Relaxed structures from a DFT study of pyridine adsorbed on hydroxylated hexagonal La2O3(0001), with 10.0 OH per nm²

They can include metastable forms and reference structures, such as a clean host or a free molecule. Learned potentials proposed many of the starting structures, and made any amorphous part.

A slab (C5H17La36NO60), relaxed in r2SCAN+rVV10 with the first 45 atoms held:
119
Lattice="11.7859 0 0 -5.893 10.2069 0 0 0 33" pbc="T T F"
O 1.963 1.134 5
O 5.891 1.134 5
O 9.82 1.134 5
O -0.001 4.536 5
O 3.927 4.536 5
O 7.856 4.536 5
O -1.966 7.938 5
O 1.963 7.938 5
O 5.891 7.938 5
La -0.001 2.267 5.603
La 3.928 2.267 5.603
La 7.856 2.267 5.603
La -1.965 5.67 5.603
La 1.963 5.67 5.603
La 5.892 5.67 5.603
La -3.93 9.072 5.603
La -0.001 9.072 5.603
La 3.928 9.072 5.603
O 3.926 0 7.106
O 7.855 0 7.106
O 11.784 0 7.106
O 1.962 3.402 7.106
O 5.891 3.402 7.106
O 9.82 3.402 7.106
O -0.002 6.805 7.106
O 3.926 6.805 7.106
O 7.855 6.805 7.106
La 1.96 1.131 8.585
La 5.888 1.131 8.585
La 9.817 1.131 8.585
La -0.005 4.533 8.585
La 3.924 4.533 8.585
La 7.853 4.533 8.585
La -1.969 7.936 8.585
La 1.96 7.936 8.585
La 5.888 7.936 8.585
O -0.004 2.265 9.241
O 3.924 2.265 9.241
O 7.853 2.265 9.241
O -1.968 5.668 9.241
O 1.96 5.668 9.241
O 5.889 5.668 9.241
O -3.933 9.07 9.241
O -0.004 9.07 9.241
O 3.924 9.07 9.241
O 5.874 1.062 11.011
O 1.888 1.157 11.03
O 9.893 1.179 11.047
O 5.886 7.937 10.957
O 3.969 4.564 11.112
O 7.778 4.562 11.086
O -1.895 7.873 11.109
O 1.946 7.925 11.136
O -0.005 4.548 11.245
La 3.893 2.217 11.674
La 7.855 2.212 11.709
La -2.063 5.627 11.741
La 2.034 5.652 11.738
La 5.883 5.779 11.726
La -3.943 9.058 11.712
La -0.001 9.091 11.671
La 3.996 9.115 11.749
La 0.001 2.247 11.807
O 5.808 2.784 13.241
O -5.669 9.902 13.207
O 2.385 3.169 13.292
O -4.017 7.107 13.284
O 4.084 7.257 13.271
O 3.64 0.105 13.368
O 8.127 0.286 13.429
O 9.204 3.26 13.35
H 5.884 3.665 13.693
O 0.045 8.724 14.013
O 1.748 5.839 14.104
O -1.61 5.872 14.099
O 5.859 5.193 14.245
O -0.108 2.332 14.497
La 1.867 1.153 14.603
La 5.915 7.76 14.718
La 5.853 0.812 14.818
La 3.668 4.565 14.806
La 8.092 4.752 14.801
La -1.975 8.011 14.907
La 2.108 8.028 14.894
La 9.584 1.46 14.966
La 0.037 4.64 15.145
O 4.277 9.371 15.588
O 3.961 2.209 15.714
O 7.364 2.554 15.773
O -4.13 9.357 15.892
O 3.934 6.609 16.204
O -3.845 6.697 16.323
O 0.117 6.901 16.274
O -1.952 3.848 16.38
O 1.613 9.921 16.433
H 4.069 9.242 16.518
H 3.624 2.426 16.593
O 1.987 3.933 16.601
O -1.168 9.645 16.572
H 7.451 2.331 16.706
H -4.066 8.768 16.652
H 0.841 9.731 16.988
H -1.903 10.125 16.964
H -0.027 7.356 17.109
H -3.711 6.437 17.239
H 3.934 6.594 17.165
H 0.288 2.368 17.303
H 9.694 3.5 17.264
H 1.962 4.498 17.381
N 10.421 1.212 17.777
C -0.095 1.59 17.96
H 3.005 10.182 18.379
C 9.925 0.268 18.587
C 0.729 1.037 18.931
H 1.754 1.376 19.018
C 4.781 9.874 19.59
C 0.212 0.054 19.761
H 4.333 9.115 20.219
H -5.066 9.803 20.527

A slab (C5H17La36NO60), relaxed in r2SCAN+rVV10 with the first 45 atoms held:
119
Lattice="11.7859 0 0 -5.893 10.2069 0 0 0 33" pbc="T T F"
O 1.963 1.134 5
O 5.891 1.134 5
O 9.82 1.134 5
O -0.001 4.536 5
O 3.927 4.536 5
O 7.856 4.536 5
O -1.966 7.938 5
O 1.963 7.938 5
O 5.891 7.938 5
La -0.001 2.267 5.603
La 3.928 2.267 5.603
La 7.856 2.267 5.603
La -1.965 5.67 5.603
La 1.963 5.67 5.603
La 5.892 5.67 5.603
La -3.93 9.072 5.603
La -0.001 9.072 5.603
La 3.928 9.072 5.603
O 3.926 0 7.106
O 7.855 0 7.106
O 11.784 0 7.106
O 1.962 3.402 7.106
O 5.891 3.402 7.106
O 9.82 3.402 7.106
O -0.002 6.805 7.106
O 3.926 6.805 7.106
O 7.855 6.805 7.106
La 1.96 1.131 8.585
La 5.888 1.131 8.585
La 9.817 1.131 8.585
La -0.005 4.533 8.585
La 3.924 4.533 8.585
La 7.853 4.533 8.585
La -1.969 7.936 8.585
La 1.96 7.936 8.585
La 5.888 7.936 8.585
O -0.004 2.265 9.241
O 3.924 2.265 9.241
O 7.853 2.265 9.241
O -1.968 5.668 9.241
O 1.96 5.668 9.241
O 5.889 5.668 9.241
O -3.933 9.07 9.241
O -0.004 9.07 9.241
O 3.924 9.07 9.241
O 5.882 1.048 11.01
O 1.891 1.161 11.036
O 9.886 1.181 11.046
O 5.888 7.934 10.961
O 3.978 4.57 11.103
O 7.784 4.574 11.084
O -1.919 7.883 11.127
O 1.937 7.901 11.133
O -0.007 4.559 11.252
La 3.907 2.212 11.675
La 7.85 2.221 11.68
La 2.04 5.637 11.747
La 5.887 5.783 11.733
La 0.001 9.073 11.658
La 3.99 9.111 11.745
La 0.001 2.244 11.802
La -2.063 5.634 11.756
La -3.97 9.083 11.75
O 5.85 2.778 13.217
O 5.988 9.889 13.215
O 2.486 3.188 13.307
O 9.181 3.25 13.343
O -4.043 7.157 13.309
O 4.043 7.263 13.312
O 3.63 0.169 13.42
O 8.133 0.231 13.396
H 5.88 3.654 13.68
O 0.024 8.678 13.995
O -1.683 5.842 14.142
O 1.715 5.813 14.133
O 5.864 5.191 14.24
O -0.084 2.372 14.364
La 1.946 1.325 14.722
La 5.893 7.811 14.743
La 5.888 0.781 14.762
La 9.647 1.411 14.83
La 3.679 4.596 14.846
La 8.065 4.705 14.829
La -2.016 8.01 14.922
La 2.093 8.003 14.872
La 0.002 4.648 15.198
O 4.158 2.271 15.735
O 7.427 2.479 15.744
O -4.108 9.362 15.816
O 4.325 9.438 15.772
O 3.898 6.622 16.221
O 7.926 6.624 16.331
O 0.043 6.911 16.281
O -1.863 3.56 16.429
O 1.876 3.668 16.379
O 1.665 9.893 16.429
H 7.533 2.143 16.64
H 3.799 9.352 16.576
O -1.163 9.682 16.564
H 4.038 2.233 16.69
H -4.119 9.02 16.715
H -1.931 10.144 16.911
H 0.914 9.736 17.019
H -0.038 7.373 17.12
H 2.104 3.207 17.194
H 3.826 6.662 17.178
H 9.545 3.599 17.311
H 7.955 6.626 17.291
H 0.066 2.204 17.551
C 0.483 1.36 18.098
N 1.814 1.346 18.238
H 10.368 0.431 18.46
C 11.44 0.367 18.603
C 2.356 0.319 18.901
H 3.437 0.328 19.007
C 6.122 9.503 19.271
C -4.283 9.478 19.424
H 5.507 8.702 19.665
H -3.787 8.667 19.942

A slab (C5H17La36NO60), relaxed in r2SCAN+rVV10 with the first 45 atoms held:
119
Lattice="11.7859 0 0 -5.893 10.2069 0 0 0 33" pbc="T T F"
O 1.963 1.134 5
O 5.891 1.134 5
O 9.82 1.134 5
O -0.001 4.536 5
O 3.927 4.536 5
O 7.856 4.536 5
O -1.966 7.938 5
O 1.963 7.938 5
O 5.891 7.938 5
La -0.001 2.267 5.603
La 3.928 2.267 5.603
La 7.856 2.267 5.603
La -1.965 5.67 5.603
La 1.963 5.67 5.603
La 5.892 5.67 5.603
La -3.93 9.072 5.603
La -0.001 9.072 5.603
La 3.928 9.072 5.603
O 3.926 0 7.106
O 7.855 0 7.106
O 11.784 0 7.106
O 1.962 3.402 7.106
O 5.891 3.402 7.106
O 9.82 3.402 7.106
O -0.002 6.805 7.106
O 3.926 6.805 7.106
O 7.855 6.805 7.106
La 1.96 1.131 8.585
La 5.888 1.131 8.585
La 9.817 1.131 8.585
La -0.005 4.533 8.585
La 3.924 4.533 8.585
La 7.853 4.533 8.585
La -1.969 7.936 8.585
La 1.96 7.936 8.585
La 5.888 7.936 8.585
O -0.004 2.265 9.241
O 3.924 2.265 9.241
O 7.853 2.265 9.241
O -1.968 5.668 9.241
O 1.96 5.668 9.241
O 5.889 5.668 9.241
O -3.933 9.07 9.241
O -0.004 9.07 9.241
O 3.924 9.07 9.241
O 5.878 1.05 11.014
O 1.888 1.154 11.041
O 9.894 1.184 11.046
O 5.883 7.932 10.965
O 3.968 4.573 11.108
O 7.776 4.577 11.073
O -1.913 7.875 11.118
O 1.945 7.906 11.13
O 0.002 4.56 11.254
La 3.902 2.215 11.678
La 7.851 2.228 11.684
La 5.887 5.778 11.741
La -3.956 9.066 11.741
La -0.001 9.072 11.655
La 3.985 9.117 11.742
La 0.002 2.253 11.798
La -2.066 5.626 11.753
La 2.041 5.645 11.756
O 5.84 2.802 13.189
O 2.478 3.17 13.333
O 9.173 3.289 13.333
O -4.05 7.115 13.299
O 4.046 7.313 13.327
O 6.057 9.858 13.256
O 3.641 0.12 13.395
O 8.146 0.26 13.387
H 5.875 3.654 13.691
O 0.063 8.663 13.985
O -1.647 5.864 14.117
O 1.751 5.791 14.151
O -0.112 2.356 14.344
O 5.828 5.204 14.277
La 5.897 0.774 14.736
La 1.912 1.254 14.686
La 5.895 7.843 14.736
La 8.062 4.755 14.818
La 9.608 1.441 14.866
La 3.676 4.558 14.889
La -1.974 8.015 14.92
La 2.115 7.995 14.89
La -0.002 4.623 15.168
O 4.13 2.209 15.666
O 7.395 2.503 15.655
O 4.332 9.454 15.787
O -4.071 9.39 15.905
O 3.895 6.604 16.261
O -3.792 6.716 16.341
O 0.079 6.883 16.28
O 1.854 3.549 16.43
O -1.911 3.636 16.387
O 1.684 9.92 16.398
H 4.057 2.213 16.625
H 7.463 2.292 16.592
H -4.04 8.778 16.65
H 3.812 9.423 16.6
O -1.104 9.672 16.561
H 0.932 9.78 16.992
H -1.887 10.07 16.952
H -0.034 7.35 17.113
H 9.446 3.796 17.233
H -3.668 6.364 17.23
H 3.821 6.854 17.186
H 1.778 3.406 17.376
H 5.965 5.7 17.537
C 6.014 4.741 18.044
H 3.883 4.515 18.157
N 7.237 4.26 18.289
C 4.845 4.069 18.382
C 7.317 3.063 18.881
C 4.946 2.821 18.983
H 8.319 2.685 19.069
H 4.058 2.258 19.248
C 6.21 2.302 19.231
H 6.339 1.325 19.679

A slab (C5H17La36NO60), relaxed in r2SCAN+rVV10 with the first 45 atoms held:
119
Lattice="11.7859 0 0 -5.893 10.2069 0 0 0 33" pbc="T T F"
O 1.963 1.134 5
O 5.891 1.134 5
O 9.82 1.134 5
O -0.001 4.536 5
O 3.927 4.536 5
O 7.856 4.536 5
O -1.966 7.938 5
O 1.963 7.938 5
O 5.891 7.938 5
La -0.001 2.267 5.603
La 3.928 2.267 5.603
La 7.856 2.267 5.603
La -1.965 5.67 5.603
La 1.963 5.67 5.603
La 5.892 5.67 5.603
La -3.93 9.072 5.603
La -0.001 9.072 5.603
La 3.928 9.072 5.603
O 3.926 0 7.106
O 7.855 0 7.106
O 11.784 0 7.106
O 1.962 3.402 7.106
O 5.891 3.402 7.106
O 9.82 3.402 7.106
O -0.002 6.805 7.106
O 3.926 6.805 7.106
O 7.855 6.805 7.106
La 1.96 1.131 8.585
La 5.888 1.131 8.585
La 9.817 1.131 8.585
La -0.005 4.533 8.585
La 3.924 4.533 8.585
La 7.853 4.533 8.585
La -1.969 7.936 8.585
La 1.96 7.936 8.585
La 5.888 7.936 8.585
O -0.004 2.265 9.241
O 3.924 2.265 9.241
O 7.853 2.265 9.241
O -1.968 5.668 9.241
O 1.96 5.668 9.241
O 5.889 5.668 9.241
O -3.933 9.07 9.241
O -0.004 9.07 9.241
O 3.924 9.07 9.241
O 5.878 1.054 11.017
O 1.898 1.163 11.027
O 9.885 1.188 11.033
O 5.885 7.93 10.961
O 3.969 4.569 11.106
O 7.781 4.564 11.088
O -1.907 7.88 11.115
O 1.937 7.912 11.13
O -0.002 4.547 11.261
La 3.895 2.22 11.682
La 7.856 2.217 11.687
La -2.055 5.633 11.735
La 2.033 5.644 11.746
La 5.888 5.776 11.723
La -3.963 9.078 11.732
La -0.002 9.079 11.664
La 3.996 9.127 11.739
La 0.001 2.222 11.826
O -5.741 9.967 13.142
O 5.839 2.795 13.216
O 2.428 3.176 13.318
O 9.221 3.239 13.338
O -4.04 7.099 13.271
O 4.029 7.318 13.318
O 3.656 0.12 13.4
O 8.145 0.249 13.413
H 5.858 3.668 13.687
O 0.061 8.685 14.013
O 1.726 5.845 14.126
O -1.639 5.874 14.104
O 5.829 5.206 14.241
O -0.1 2.351 14.503
La 1.895 1.231 14.704
La 5.893 7.745 14.736
La 5.858 0.8 14.767
La 8.07 4.742 14.758
La 9.584 1.428 14.908
La 3.649 4.575 14.872
La -2.006 8.018 14.897
La 2.127 8.028 14.868
La 0.013 4.644 15.153
O 4.032 2.246 15.718
O 7.332 2.578 15.723
O -4.104 9.229 15.678
O 4.479 9.485 15.754
O 3.917 6.681 16.203
O 7.965 6.569 16.332
O 0.036 6.993 16.315
O -1.928 3.655 16.422
O 1.79 10.038 16.354
H 4.016 1.991 16.646
O 1.922 4.082 16.558
H -4.059 9.006 16.611
H 4.053 9.311 16.6
O -1.203 9.756 16.56
H 7.481 2.386 16.654
H -0.542 9.131 16.89
H 2.032 3.325 17.141
H 3.794 6.546 17.147
H 1.38 10.062 17.222
H 9.515 3.864 17.295
H -3.804 6.603 17.291
H 0.13 6.876 17.265
H -0.333 2.232 17.377
N 1.471 1.256 17.621
H 3.195 0.183 18.009
C 0.215 1.521 17.992
C 2.189 0.406 18.37
C -0.385 0.935 19.101
H 10.373 1.17 19.345
C -4.221 9.996 19.501
C 0.358 0.051 19.869
H -3.602 9.316 20.073
H 5.815 9.78 20.738
